Relaxed structures from a DFT study of the 180° domain wall on (11-20) in wurtzite Al0.333Ga0.667N

They can include metastable forms and reference structures, such as a clean host or a free molecule. Learned potentials proposed many of the starting structures, and made any amorphous part.

The alloy with the wall at one place (Al40Ga80N120), relaxed in r2SCAN+rVV10:
240
Lattice="10.2292 0 0 0 10.9146 0 -0.0034 2.7298 23.7298" pbc="T T T"
N 2.863 2.975 0.828
N 7.994 3.037 0.841
N 0.315 4.836 0.798
Ga 2.287 4.792 0.841
N 5.497 4.804 0.848
Al 7.409 4.797 0.829
Al 9.986 8.485 0.836
N 0.366 10.245 0.799
Al 2.282 10.268 0.832
Ga 7.425 10.257 0.843
Ga 4.849 3.015 0.851
Ga 9.978 3.023 0.857
N 2.864 8.496 0.86
Ga 4.846 8.501 0.85
N 8.078 8.474 0.857
N 5.448 10.305 0.877
N 2.917 0.302 2.337
Al 4.814 0.285 2.388
N 8.036 0.286 2.398
Ga 9.971 0.276 2.368
N 0.413 2.093 2.409
Al 2.301 2.092 2.38
N 5.422 2.067 2.432
Ga 7.371 2.097 2.394
Ga 4.818 5.724 2.392
N 8.013 5.708 2.353
Ga 9.955 5.744 2.385
N 2.869 5.758 2.413
N 5.466 7.541 2.39
Ga 7.4 7.538 2.39
N 0.381 7.573 2.358
Al 2.27 7.551 2.372
N 2.913 3.028 3.917
N 2.884 8.431 3.929
Ga 2.297 10.282 3.944
Al 4.817 2.992 3.966
N 8.027 3.001 3.978
Ga 9.968 3.013 3.983
Al 2.28 4.818 3.954
N 5.444 4.768 3.965
Ga 7.391 4.829 3.969
N 0.381 4.853 3.996
N 8.001 8.438 4.001
Ga 4.833 8.466 3.972
Ga 9.95 8.452 3.969
N 0.355 10.281 3.966
N 5.415 10.322 3.952
Ga 7.373 10.273 3.97
Ga 2.288 2.095 5.524
N 5.423 2.074 5.5
N 2.889 5.707 5.5
Ga 4.834 5.729 5.533
Al 9.953 5.73 5.537
N 8.054 5.773 5.539
Ga 2.257 7.541 5.537
N 5.519 7.546 5.537
N 2.955 11.182 5.532
Al 4.85 11.191 5.53
Ga 9.939 11.186 5.545
N 0.339 2.105 5.592
Ga 7.381 2.088 5.555
N 0.307 7.526 5.581
Al 7.418 7.553 5.557
N 7.995 11.165 5.573
N 2.905 3.005 7.118
Ga 4.844 2.994 7.112
N 8.047 2.982 7.147
Al 9.943 3.006 7.124
N 0.303 4.797 7.072
Ga 2.258 4.827 7.111
N 5.466 4.823 7.115
Ga 7.413 4.822 7.116
N 2.895 8.428 7.146
Ga 4.841 8.467 7.107
N 8.036 8.484 7.093
Al 9.942 8.451 7.118
N 0.329 10.233 7.115
Ga 2.274 10.27 7.105
N 5.497 10.299 7.065
Al 7.395 10.271 7.115
N 0.303 2.139 8.699
Ga 2.255 2.106 8.7
N 5.522 2.102 8.695
Al 7.417 2.104 8.696
N 2.862 5.749 8.718
Ga 4.824 5.729 8.699
N 8.015 5.718 8.727
Ga 9.96 5.725 8.685
Al 2.272 7.544 8.694
N 0.37 7.566 8.656
N 5.46 7.556 8.694
Ga 7.402 7.553 8.691
N 2.905 11.196 8.684
Ga 4.852 11.197 8.67
N 7.976 11.209 8.652
Ga 9.929 11.199 8.68
N 8.039 3.034 10.229
Ga 4.837 3.013 10.265
Al 9.941 3.016 10.268
N 2.89 3.055 10.272
N 0.377 4.786 10.263
Al 2.27 4.834 10.26
N 5.512 4.831 10.276
Al 7.405 4.821 10.262
N 2.864 8.407 10.266
N 8.011 8.439 10.303
Ga 4.82 8.452 10.283
Ga 9.959 8.451 10.271
N 0.335 10.291 10.262
Ga 2.276 10.263 10.258
N 5.448 10.278 10.263
Ga 7.39 10.276 10.255
N 0.301 2.14 11.844
Ga 2.25 2.104 11.85
Ga 7.401 2.111 11.832
Ga 9.947 5.735 11.84
N 2.878 5.752 11.796
N 7.994 5.758 11.797
Al 2.278 7.539 11.844
Al 7.391 7.544 11.843
N 2.894 11.198 11.836
N 8.015 11.2 11.839
N 5.465 2.096 11.857
Ga 4.832 5.746 11.851
N 0.39 7.56 11.88
N 5.503 7.569 11.882
Ga 4.831 11.188 11.859
Ga 9.95 11.202 11.856
N 2.948 8.439 13.345
N 8.05 8.438 13.349
N 2.872 2.98 13.44
Ga 4.846 3.03 13.416
N 8.045 3.023 13.397
Al 9.949 3.025 13.403
N 0.312 4.777 13.393
Ga 2.291 4.79 13.368
N 5.428 4.838 13.436
Ga 7.413 4.817 13.382
Al 4.856 8.465 13.398
Al 9.957 8.471 13.384
N 0.327 10.229 13.404
Ga 2.306 10.237 13.396
N 5.44 10.227 13.412
Ga 7.418 10.239 13.392
N 4.984 7.524 15.028
N 10.071 7.562 15.029
Al 2.983 2.07 15.083
N 4.899 2.099 15.125
Ga 8.09 2.072 15.091
N 10.075 2.133 15.063
Ga 0.413 5.748 15.069
N 2.385 5.732 15.054
Al 5.552 5.755 15.072
N 7.458 5.75 15.085
Ga 2.995 7.525 15.064
Ga 8.095 7.543 15.08
Ga 0.411 11.222 15.073
N 2.393 11.223 15.069
Ga 5.527 11.214 15.08
N 7.51 11.168 15.098
Al 0.44 3 16.616
N 2.329 2.983 16.591
Al 5.557 3.011 16.618
Ga 3.012 4.804 16.612
N 4.963 4.798 16.579
Ga 8.113 4.813 16.628
N 10.053 4.776 16.622
N 2.382 8.44 16.646
Ga 0.438 8.465 16.617
Ga 5.572 8.452 16.611
Ga 2.996 10.274 16.627
N 4.929 10.267 16.637
Al 8.112 10.281 16.631
N 10 10.284 16.63
N 7.446 2.987 16.67
N 7.521 8.491 16.671
Ga 2.99 2.096 18.195
N 4.937 2.126 18.161
Al 8.122 2.096 18.199
N 10.026 2.146 18.19
Ga 0.448 5.728 18.2
Ga 5.558 5.731 18.186
N 2.398 5.773 18.192
N 7.506 5.779 18.202
N 10.001 7.547 18.2
Al 2.999 7.557 18.196
N 4.888 7.552 18.192
Al 8.114 7.561 18.211
Ga 0.436 11.212 18.203
N 2.385 11.169 18.237
Ga 5.566 11.204 18.207
N 7.522 11.216 18.166
N 2.404 8.48 19.73
Al 0.415 2.998 19.771
N 2.311 3.004 19.766
Ga 5.58 2.991 19.767
N 7.535 2.961 19.773
Ga 2.99 4.821 19.777
N 4.939 4.813 19.77
Ga 8.126 4.822 19.773
N 10.07 4.791 19.783
N 7.517 8.426 19.782
Ga 0.447 8.459 19.776
Ga 5.562 8.47 19.764
Al 3.007 10.274 19.77
N 4.914 10.307 19.809
Ga 8.104 10.283 19.771
N 10.04 10.288 19.782
N 7.507 5.776 21.35
Ga 2.995 7.55 21.342
N 4.927 7.553 21.348
N 2.38 11.177 21.302
Ga 2.989 13.012 21.346
N 4.929 12.962 21.336
Al 8.127 13.002 21.347
N 10.027 13.045 21.35
Ga 0.442 5.734 21.375
N 2.382 5.718 21.392
Ga 5.566 5.736 21.355
Al 8.125 7.555 21.357
N 10.018 7.567 21.385
Ga 0.444 11.206 21.364
Al 5.558 11.194 21.352
N 7.455 11.233 21.351
Al 0.443 3.009 22.895
N 2.362 3.025 22.922
Ga 5.525 3.015 22.886
N 7.499 2.985 22.859
Al 2.975 4.788 22.91
N 4.883 4.802 22.887
Ga 8.098 4.791 22.897
N 10.07 4.761 22.924
N 7.533 8.431 22.904
Al 0.424 8.492 22.896
N 2.331 8.479 22.883
Ga 5.547 8.496 22.896
Ga 2.965 10.27 22.893
N 4.951 10.304 22.879
Ga 8.106 10.255 22.893
N 10.091 10.262 22.938
